Relaxed crystal structures

CaNb2S6 (P-62m), relaxed in r2SCAN:
{"group": "P-62m", "cell": {"a": 6.097, "c": 6.579}, "sites": [["Ca", "1a", 0, 0, 0], ["Nb", "2d", "1/3", "2/3", 0.5], ["S", "6i", 0.3875, 0, 0.2632]]}

CaNb2S6 (Pbcn), relaxed in r2SCAN:
{"group": "Pbcn", "cell": {"a": 17.875, "b": 6.964, "c": 6.397}, "sites": [["Ca", "4c", 0, 0.7385, 0.25], ["Nb", "8d", 0.1647, 0.3208, 0.3726], ["S", "8d", 0.0896, 0.0749, 0.4336], ["S", "8d", 0.093, 0.4231, 0.0645], ["S", "8d", 0.2625, 0.1458, 0.2019]]}

CaNb2S6 (P1), relaxed in r2SCAN:
{"group": "P1", "cell": {"a": 5.857, "b": 6.686, "c": 10.076, "alpha": 89.84, "beta": 94.75, "gamma": 89.96}, "sites": [["Nb", "1a", 0, 0, 0], ["Nb", "1a", 0.0004, 0.5002, 0.0037], ["Nb", "1a", 0.4842, 0.2517, 0.0039], ["Nb", "1a", 0.4834, 0.751, 0.0029], ["S", "1a", 0.3463, 0.0009, 0.16], ["S", "1a", 0.3481, 0.5009, 0.1587], ["S", "1a", 0.8464, 0.2482, 0.1556], ["S", "1a", 0.8439, 0.7518, 0.1533], ["S", "1a", 0.3041, 0.0021, 0.8473], ["S", "1a", 0.3012, 0.5019, 0.8457], ["S", "1a", 0.8019, 0.2522, 0.8505], ["S", "1a", 0.7999, 0.7486, 0.8485], ["Ca", "1a", 0.0444, -0.0165, 0.3775], ["Ca", "1a", 0.5936, 0.4803, 0.6286], ["S", "1a", 0.6705, 0.0874, 0.5169], ["S", "1a", 0.4438, 0.8615, 0.5242], ["S", "1a", -0.0625, 0.5792, 0.4647], ["S", "1a", 0.1855, 0.3702, 0.4806]]}

CaNb2S6 (P-1), relaxed in r2SCAN:
{"group": "P-1", "cell": {"a": 6.75, "b": 6.754, "c": 43.334, "alpha": 91.66, "beta": 88.74, "gamma": 119.98}, "sites": [["Ca", "1a", 0, 0, 0], ["Ca", "1b", 0, 0, 0.5], ["Ca", "2i", 0.3371, 0.6634, 0], ["Ca", "2i", 0.664, 0.0137, 0.0731], ["Ca", "2i", -0.004, 0.6777, 0.0731], ["S", "2i", 0.3311, 0.0011, 0.0388], ["S", "2i", -0.0066, 0.3399, 0.0386], ["S", "2i", 0.6687, 0.6772, 0.039], ["S", "2i", 0.3262, 0.3531, 0.1253], ["S", "2i", 0.8256, 0.3542, 0.1259], ["S", "2i", 0.3259, 0.852, 0.1252], ["S", "2i", 0.8285, 0.8551, 0.1259], ["Nb", "2i", 0.6522, 0.0231, 0.1619], ["Nb", "2i", 0.1654, 0.0327, 0.1618], ["Nb", "2i", 0.648, 0.5218, 0.1618], ["Nb", "2i", 0.165, 0.5261, 0.1617], ["S", "2i", 0.3208, 0.3639, 0.1978], ["S", "2i", 0.8231, 0.365, 0.1964], ["S", "2i", 0.3216, 0.8641, 0.1971], ["S", "2i", 0.8234, 0.8658, 0.1966], ["S", "2i", 0.161, 0.9584, 0.2728], ["S", "2i", 0.4798, 0.2461, 0.269], ["S", "2i", 0.6796, 0.2898, 0.3076], ["S", "2i", 0.9859, 0.318, 0.2966], ["S", "2i", 1.001, 1.0263, 0.3089], ["S", "2i", 0.3467, 0.6474, 0.3812], ["S", "2i", 0.347, 0.1493, 0.3817], ["S", "2i", 0.8453, 0.1482, 0.3824], ["S", "2i", 0.8444, 0.6468, 0.382], ["Nb", "2i", 0.0153, -0.0138, 0.4167], ["Nb", "2i", 0.501, -0.0207, 0.4172], ["Nb", "2i", 0.0186, 0.4935, 0.4171], ["Nb", "2i", 0.5058, 0.4869, 0.4171], ["S", "2i", 0.342, 0.6582, 0.4536], ["S", "2i", 0.3424, 0.1599, 0.4536], ["S", "2i", 0.841, 0.1586, 0.4526], ["S", "2i", 0.8407, 0.6579, 0.4531]]}

CaNb2S6 (P1), relaxed in r2SCAN:
{"group": "P1", "cell": {"a": 5.793, "b": 8.905, "c": 30.027, "alpha": 95.36, "beta": 97.32, "gamma": 70.96}, "sites": [["Nb", "1a", 0, 0, 0], ["Nb", "1a", 0.8026, 0.3982, -0.0003], ["Nb", "1a", 0.6088, 0.8011, 0.0007], ["Nb", "1a", 0.4052, 0.199, -0.001], ["Nb", "1a", 0.2082, 0.5991, 0.0007], ["Nb", "1a", 0.8176, 0.4032, 0.3988], ["Nb", "1a", 0.6528, 0.7842, 0.409], ["Nb", "1a", 0.4224, 0.1825, 0.401], ["Nb", "1a", 0.1994, 0.5919, 0.4042], ["Nb", "1a", 0.1644, 0.0289, 0.6356], ["Nb", "1a", 0.9628, 0.4331, 0.6349], ["Nb", "1a", 0.772, 0.8285, 0.6347], ["Nb", "1a", 0.5642, 0.2319, 0.6351], ["Nb", "1a", 0.3596, 0.6301, 0.6347], ["Ca", "1a", 0.1798, -0.1045, 0.1572], ["Ca", "1a", 0.8439, 0.5658, 0.1563], ["Ca", "1a", 0.4961, 0.2248, 0.1352], ["Ca", "1a", 0.7418, -0.0965, 0.2557], ["Ca", "1a", 0.3945, 0.5946, 0.2531], ["Ca", "1a", 1.065, 0.2519, 0.2519], ["Ca", "1a", 0.0915, 0.0084, 0.5104], ["S", "1a", 0.6795, -0.0914, 0.1631], ["S", "1a", 0.3553, 0.5542, 0.1613], ["S", "1a", 1.0217, 0.2302, 0.1598], ["S", "1a", 0.2292, -0.0784, 0.2529], ["S", "1a", 0.8992, 0.5779, 0.2501], ["S", "1a", 0.58, 0.2541, 0.2762], ["S", "1a", 0.3093, -0.0131, 0.9483], ["S", "1a", 0.1075, 0.3903, 0.9479], ["S", "1a", 0.9116, 0.7873, 0.9485], ["S", "1a", 0.7097, 0.1888, 0.9474], ["S", "1a", 0.5095, 0.5916, 0.9486], ["S", "1a", 0.3656, 0.0108, 0.0523], ["S", "1a", 0.1668, 0.407, 0.0522], ["S", "1a", 0.9731, 0.8095, 0.0536], ["S", "1a", 0.7632, 0.2102, 0.0519], ["S", "1a", 0.5727, 0.6103, 0.0531], ["S", "1a", 0.3311, -0.0219, 0.3599], ["S", "1a", 0.1262, 0.3805, 0.3489], ["S", "1a", 0.9221, 0.785, 0.3558], ["S", "1a", 0.7091, 0.1982, 0.3434], ["S", "1a", 0.5055, 0.6007, 0.3524], ["S", "1a", 0.4875, 0.0047, 0.4651], ["S", "1a", 0.1819, 0.3822, 0.4529], ["S", "1a", 1.0042, 0.7462, 0.4668], ["S", "1a", 0.8199, 0.1774, 0.4369], ["S", "1a", 0.5782, 0.5898, 0.4551], ["S", "1a", 0.8019, 0.0211, 0.5823], ["S", "1a", 0.6009, 0.4209, 0.5825], ["S", "1a", 0.4023, 0.8206, 0.5822], ["S", "1a", 0.201, 0.2199, 0.5823], ["S", "1a", 1.0003, 0.6189, 0.5822], ["S", "1a", 0.859, 0.042, 0.687], ["S", "1a", 0.6589, 0.442, 0.6869], ["S", "1a", 0.4628, 0.8404, 0.6862], ["S", "1a", 0.2594, 0.2407, 0.6864], ["S", "1a", 1.0595, 0.6406, 0.6872], ["S", "1a", 0.2866, 0.0103, 0.8035], ["S", "1a", 0.5626, 0.1137, 0.8025], ["S", "1a", 0.4587, 0.3214, 0.8416], ["S", "1a", 0.2958, 0.5037, 0.7976], ["S", "1a", 0.5502, 0.6193, 0.7973], ["S", "1a", 0.4422, 0.817, 0.8421]]}

Ca6Nb5S16 (Cm), no spin, relaxed in r2SCAN:
{"group": "Cm", "cell": {"a": 5.725, "b": 16.806, "c": 12.223, "beta": 89.92}, "sites": [["Nb", "2a", 0, 0, 0], ["Nb", "4b", -0.0004, 0.2, -0.0089], ["Nb", "4b", -0.0002, 0.4, -0.0038], ["S", "2a", 0.3369, 0, 0.1279], ["S", "4b", 0.3309, 0.2013, 0.117], ["S", "4b", 0.3342, 0.3975, 0.1245], ["S", "2a", 0.3307, 0, 0.8742], ["S", "4b", 0.3365, 0.1986, 0.8628], ["S", "4b", 0.3336, 0.4026, 0.8692], ["Ca", "2a", 0.322, 0, 0.3773], ["Ca", "4b", 0.3213, 0.3348, 0.3754], ["S", "2a", 0.8218, 0, 0.3864], ["S", "4b", 0.8208, 0.3335, 0.3806], ["Ca", "2a", 0.8208, 0, 0.6155], ["Ca", "4b", 0.8211, 0.3318, 0.6131], ["S", "2a", 0.3202, 0, 0.6119], ["S", "4b", 0.3207, 0.3332, 0.6053]]}

CaNb2S6 (P-1), relaxed in r2SCAN:
{"group": "P-1", "cell": {"a": 5.806, "b": 6.694, "c": 21.713, "alpha": 89.04, "beta": 84.28, "gamma": 90.56}, "sites": [["Ca", "1a", 0, 0, 0], ["Ca", "1b", 0, 0, 0.5], ["Ca", "2i", 0.7993, 0.4895, 0.1644], ["S", "2i", 0.1177, 0.6538, 0.0662], ["S", "2i", 0.4742, 0.6625, 0.0693], ["S", "2i", 0.5665, 0.8656, 0.132], ["S", "2i", 0.6629, 0.1381, 0.0886], ["Nb", "2i", 0.0794, 0.0074, 0.3336], ["Nb", "2i", 0.0806, 0.5109, 0.3341], ["Nb", "2i", 0.5647, 0.2624, 0.3352], ["Nb", "2i", 0.5621, 0.7598, 0.3346], ["S", "2i", 0.4337, 0.0167, 0.2639], ["S", "2i", 0.4316, 0.5147, 0.2603], ["S", "2i", 0.931, 0.2614, 0.2628], ["S", "2i", 0.9285, 0.7613, 0.2621], ["S", "2i", 0.3789, 0.0059, 0.4083], ["S", "2i", 0.3769, 0.5064, 0.407], ["S", "2i", 0.8781, 0.2562, 0.4054], ["S", "2i", 0.876, 0.753, 0.4054]]}

CaNb2S6 (P-1), relaxed in r2SCAN:
{"group": "P-1", "cell": {"a": 5.799, "b": 6.744, "c": 40.576, "alpha": 93.59, "beta": 95.25, "gamma": 90.32}, "sites": [["S", "2i", 0.8384, -0.0608, -0.0056], ["S", "2i", 0.6714, 0.5325, 0.0007], ["Ca", "2i", 0.8044, -0.2119, 0.0598], ["Ca", "2i", 0.196, 0.301, 0.0673], ["S", "2i", 0.661, 0.1854, 0.0637], ["S", "2i", 0.8971, 0.5277, 0.1157], ["S", "2i", 0.1093, 0.0257, 0.1159], ["S", "2i", 0.3275, 0.6949, 0.0659], ["S", "2i", 0.6553, 0.2957, 0.1126], ["S", "2i", 0.3539, 0.804, 0.1152], ["Ca", "2i", 0.7915, -0.1217, 0.1548], ["S", "2i", 0.166, -0.1131, 0.2061], ["S", "2i", 0.1662, 0.3875, 0.2064], ["S", "2i", 0.6617, 0.1382, 0.2071], ["S", "2i", 0.6626, 0.6389, 0.207], ["Nb", "2i", 0.8658, -0.0972, 0.2455], ["Nb", "2i", 0.8649, 0.4032, 0.2447], ["Nb", "2i", 0.3453, 0.1525, 0.2452], ["Nb", "2i", 0.346, 0.6528, 0.2452], ["S", "2i", 0.2156, -0.083, 0.2842], ["S", "2i", 0.216, 0.4174, 0.2846], ["S", "2i", 0.7114, 0.1667, 0.2832], ["S", "2i", 0.7116, 0.6675, 0.2832], ["Ca", "2i", 0.9012, 0.4368, 0.334], ["S", "2i", 0.5923, -0.0462, 0.3838], ["S", "2i", 0.5922, 0.4557, 0.3837], ["S", "2i", 0.0959, 0.2042, 0.3842], ["S", "2i", 0.0932, 0.7063, 0.3847], ["Nb", "2i", 0.9445, -0.0267, 0.4231], ["Nb", "2i", 0.9482, 0.4661, 0.4235], ["Nb", "2i", 0.4614, 0.2178, 0.4229], ["Nb", "2i", 0.4567, 0.722, 0.4231], ["S", "2i", 0.6422, -0.016, 0.4616], ["S", "2i", 0.6425, 0.4855, 0.4612], ["S", "2i", 0.1461, 0.234, 0.4608], ["S", "2i", 0.1415, 0.7353, 0.4605]]}

CaNb2S6 (P1), relaxed in r2SCAN:
{"group": "P1", "cell": {"a": 5.8, "b": 6.692, "c": 30.562, "alpha": 90.61, "beta": 85.67, "gamma": 90.39}, "sites": [["Ca", "1a", 0.052, 0.8, 0.0454], ["Ca", "1a", 0.9335, 0.3007, 0.9381], ["Ca", "1a", 0.5189, 0.3762, 0.0682], ["Ca", "1a", 0.4666, 0.7245, 0.9153], ["Ca", "1a", 1.0273, 0.91, 0.1662], ["Ca", "1a", -0.0419, 0.1905, 0.8173], ["S", "1a", 0.9766, 0.2247, 0.0425], ["S", "1a", 0.0088, 0.8759, 0.941], ["S", "1a", 0.5033, 0.6878, 0.009], ["S", "1a", 0.4821, 0.4128, 0.9745], ["S", "1a", 0.139, 0.5361, 0.1172], ["S", "1a", 0.8465, 0.5646, 0.8663], ["S", "1a", 0.3989, -0.0205, 0.0993], ["S", "1a", 0.5866, 1.1211, 0.8842], ["S", "1a", 0.9272, 0.29, 0.1102], ["S", "1a", 0.0584, 0.8106, 0.8733], ["S", "1a", 0.6779, 0.7893, 0.1105], ["S", "1a", 0.3075, 0.3112, 0.873], ["S", "1a", 0.3445, 0.9121, 0.233], ["S", "1a", 0.3457, 0.4144, 0.2333], ["S", "1a", 0.8422, 0.1649, 0.2336], ["S", "1a", 0.8447, 0.6629, 0.2347], ["Nb", "1a", 0.9947, 0.9196, 0.2858], ["Nb", "1a", 0.9983, 0.4133, 0.2854], ["Nb", "1a", 0.481, 0.1675, 0.285], ["Nb", "1a", 0.486, 0.6643, 0.2855], ["S", "1a", 0.3037, 0.9173, 0.3359], ["S", "1a", 0.3044, 0.4184, 0.3364], ["S", "1a", 0.8002, 0.1686, 0.3353], ["S", "1a", 0.8047, 0.6673, 0.3352], ["S", "1a", 0.5957, 0.9215, 0.4399], ["S", "1a", 0.5956, 0.4215, 0.4399], ["S", "1a", 0.0957, 0.1713, 0.4395], ["S", "1a", 0.0958, 0.6713, 0.4395], ["Nb", "1a", 0.908, 0.9234, 0.4908], ["Nb", "1a", 0.908, 0.4234, 0.4908], ["Nb", "1a", 0.406, 0.1733, 0.4908], ["Nb", "1a", 0.406, 0.6733, 0.4908], ["S", "1a", 0.555, 0.9263, 0.5418], ["S", "1a", 0.5549, 0.4262, 0.5418], ["S", "1a", 0.0548, 0.1761, 0.5422], ["S", "1a", 0.0548, 0.6761, 0.5422], ["S", "1a", 0.6819, 0.1833, 0.6475], ["S", "1a", 0.6812, 0.682, 0.6471], ["S", "1a", 0.1855, 0.9319, 0.6482], ["S", "1a", 0.1807, 0.4333, 0.6483], ["Nb", "1a", -0.009, 0.1807, 0.6977], ["Nb", "1a", -0.0125, 0.6875, 0.6982], ["Nb", "1a", 0.5048, 0.9331, 0.6985], ["Nb", "1a", 0.4994, 0.4362, 0.6981], ["S", "1a", 0.6411, 0.1884, 0.7505], ["S", "1a", 0.6399, 0.686, 0.7502], ["S", "1a", 0.1436, 0.9356, 0.75], ["S", "1a", 0.1409, 0.4376, 0.7488]]}

NaCa2Nb4S14 (P-1), no spin, relaxed in r2SCAN:
{"group": "P-1", "cell": {"a": 5.749, "b": 6.822, "c": 24.169, "alpha": 90.19, "beta": 88.41, "gamma": 90.12}, "sites": [["Ca", "2i", 0.0534, 0.7372, 0.0659], ["Ca", "2i", 0.4436, 0.2487, 0.074], ["Na", "2i", 1.0161, 0.751, 0.2244], ["S", "2i", 0.9259, 0.1307, 0.0494], ["S", "2i", 0.5685, 0.6231, 0.0437], ["S", "2i", 0.1193, 0.4433, 0.1431], ["S", "2i", 0.3388, 0.9328, 0.1433], ["S", "2i", 0.8807, 0.2222, 0.1324], ["S", "2i", 0.6067, 0.7364, 0.1334], ["S", "2i", 0.3548, 0.7475, 0.3068], ["S", "2i", 0.3527, 0.248, 0.3065], ["S", "2i", 0.8493, -0.0011, 0.3083], ["S", "2i", 0.8492, 0.4977, 0.3084], ["Nb", "2i", 0.0169, 0.7488, 0.3727], ["Nb", "2i", 0.0183, 0.2491, 0.3721], ["Nb", "2i", 0.5004, 0.0005, 0.372], ["Nb", "2i", 0.5006, 0.497, 0.3722], ["S", "2i", 0.3394, 0.7495, 0.4362], ["S", "2i", 0.3379, 0.2492, 0.4366], ["S", "2i", 0.8343, -0.0002, 0.4344], ["S", "2i", 0.8345, 0.4991, 0.4346]]}

CaNb2S6 (P1), relaxed in r2SCAN:
{"group": "P1", "cell": {"a": 6.763, "b": 6.769, "c": 42.315, "alpha": 89.48, "beta": 91.43, "gamma": 119.95}, "sites": [["Ca", "1a", 0, 0, 0], ["Ca", "1a", 0.3372, 0.6628, 0], ["Ca", "1a", 0.6627, 0.3372, 0], ["Ca", "1a", 0.6798, 0.0049, 0.0746], ["Ca", "1a", 0.0156, 0.6688, 0.0747], ["Ca", "1a", 0.3201, -0.005, 0.9254], ["Ca", "1a", -0.0155, 0.3312, 0.9253], ["Ca", "1a", 0.2408, 0.0122, 0.3964], ["S", "1a", 0.3402, -0.004, 0.0395], ["S", "1a", 0.0021, 0.3348, 0.0395], ["S", "1a", 0.6788, 0.673, 0.04], ["S", "1a", 0.6598, 0.0039, 0.9605], ["S", "1a", -0.0022, 0.6652, 0.9605], ["S", "1a", 0.3212, 0.327, 0.96], ["S", "1a", 0.357, 0.3383, 0.1282], ["S", "1a", 0.8552, 0.339, 0.1287], ["S", "1a", 0.3563, 0.8371, 0.1287], ["S", "1a", 0.8586, 0.8395, 0.1281], ["Nb", "1a", 0.6994, 0.0035, 0.1655], ["Nb", "1a", 0.1962, 0.0134, 0.1655], ["Nb", "1a", 0.6894, 0.5075, 0.1655], ["Nb", "1a", 0.2007, 0.501, 0.1655], ["S", "1a", 0.3698, 0.3403, 0.2023], ["S", "1a", 0.8679, 0.3405, 0.2009], ["S", "1a", 0.369, 0.8409, 0.2009], ["S", "1a", 0.8698, 0.8408, 0.2016], ["S", "1a", 0.0486, 0.1769, 0.2754], ["S", "1a", 0.5497, 0.1758, 0.2761], ["S", "1a", 0.0491, 0.6738, 0.2757], ["S", "1a", 0.5475, 0.6751, 0.2751], ["Nb", "1a", 0.7231, 0.0025, 0.3117], ["Nb", "1a", 0.2165, 0.0094, 0.3111], ["Nb", "1a", 0.7198, 0.516, 0.3116], ["Nb", "1a", 0.2265, 0.5099, 0.3117], ["S", "1a", 0.0612, 0.1781, 0.3489], ["S", "1a", 0.561, 0.1771, 0.348], ["S", "1a", 0.061, 0.6767, 0.3485], ["S", "1a", 0.56, 0.6768, 0.349], ["S", "1a", 0.4208, 0.3476, 0.4444], ["S", "1a", 0.9222, 0.3473, 0.4439], ["S", "1a", 0.4206, 0.8461, 0.444], ["S", "1a", 0.9209, 0.8472, 0.4448], ["Nb", "1a", 0.7585, 0.0218, 0.4811], ["Nb", "1a", 0.2655, 0.0147, 0.4817], ["Nb", "1a", 0.7622, 0.5081, 0.4811], ["Nb", "1a", 0.2554, 0.5146, 0.4812], ["S", "1a", 0.4332, 0.3507, 0.5171], ["S", "1a", 0.9343, 0.3492, 0.5179], ["S", "1a", 0.433, 0.8477, 0.5175], ["S", "1a", 0.9317, 0.8481, 0.5167], ["S", "1a", 0.2106, 0.066, 0.5881], ["S", "1a", 0.5008, 0.2248, 0.6158], ["S", "1a", 0.4624, 0.4616, 0.6421], ["S", "1a", 0.4534, 0.392, 0.6888], ["S", "1a", 0.1153, 0.1519, 0.6992], ["S", "1a", 0.1651, -0.0669, 0.7274], ["S", "1a", 0.288, 0.7739, 0.6998], ["S", "1a", 0.005, 0.5375, 0.6734], ["S", "1a", 0.0517, 0.6073, 0.6268], ["S", "1a", 0.9503, 0.8473, 0.6162], ["S", "1a", 0.1303, 0.1593, 0.7985], ["S", "1a", 0.6308, 0.1587, 0.799], ["S", "1a", 0.1326, 0.6592, 0.7992], ["S", "1a", 0.6304, 0.6596, 0.7976], ["Nb", "1a", 0.3008, -0.0033, 0.8345], ["Nb", "1a", 0.8037, -0.0135, 0.8345], ["Nb", "1a", 0.3111, 0.4924, 0.8346], ["Nb", "1a", 0.799, 0.4986, 0.8345], ["S", "1a", 0.1413, 0.1604, 0.872], ["S", "1a", 0.6438, 0.1628, 0.8712], ["S", "1a", 0.1447, 0.6609, 0.8713], ["S", "1a", 0.6433, 0.6617, 0.8718]]}

CaNb2S6 (P21/c), relaxed in r2SCAN:
{"group": "P2_1/c", "cell": {"a": 18.629, "b": 10.15, "c": 5.876, "beta": 97.53}, "sites": [["Ca", "2a", 0, 0, 0], ["Ca", "4e", 0.3972, -0.002, 0.1846], ["Nb", "4e", 0.1892, 0.667, 0.7451], ["Nb", "4e", 0.1899, 0.0005, 0.7446], ["Nb", "4e", 0.1903, 0.167, 0.2458], ["S", "4e", 0.106, 0.0006, 0.3797], ["S", "4e", 0.1067, 0.1682, 0.8768], ["S", "4e", 0.1058, 0.6674, 0.3751], ["S", "4e", 0.2724, 0.6655, 0.4476], ["S", "4e", 0.2722, 0.501, 0.9441], ["S", "4e", 0.274, 0.1657, 0.9482], ["S", "4e", 0.4325, 0.7451, 0.3917], ["S", "4e", 0.4471, 0.0376, 0.7148], ["S", "4e", 0.4609, 0.2227, 0.5857]]}
